Relaxed structures from a DFT study of gaseous SiFClI; name: chlorofluoroiodosilyl radical

They can include metastable forms and fragments. An ion may have rearranged or come apart. Learned potentials proposed many of the starting structures.

The neutral form of SiFClI (1 Cl, 1 F, 1 I and 1 Si atoms, doublet), relaxed in ωB97X-D3(BJ):
4
pbc="F F F"
Si -0.367 -0.043 -0.393
F 0.773 -0.88 -1.134
Cl 0.287 1.887 -0.286
I -0.693 -0.965 1.813

The cation of SiFClI (1 Cl, 1 F, 1 I and 1 Si atoms, charge +1, singlet), relaxed in ωB97X-D3(BJ):
4
pbc="F F F"
Si 0.036 0.001 0.111
F 1.115 0.34 1.167
Cl -1.581 -0.82 0.81
I 0.431 0.479 -2.087

The anion of SiFClI (1 Cl, 1 F, 1 I and 1 Si atoms, charge -1, singlet), relaxed in ωB97X-D3(BJ):
4
pbc="F F F"
Si 0.826 -0.113 0.078
F 0.464 0.137 -1.513
Cl -0.101 1.718 0.848
I -1.19 -1.742 0.587
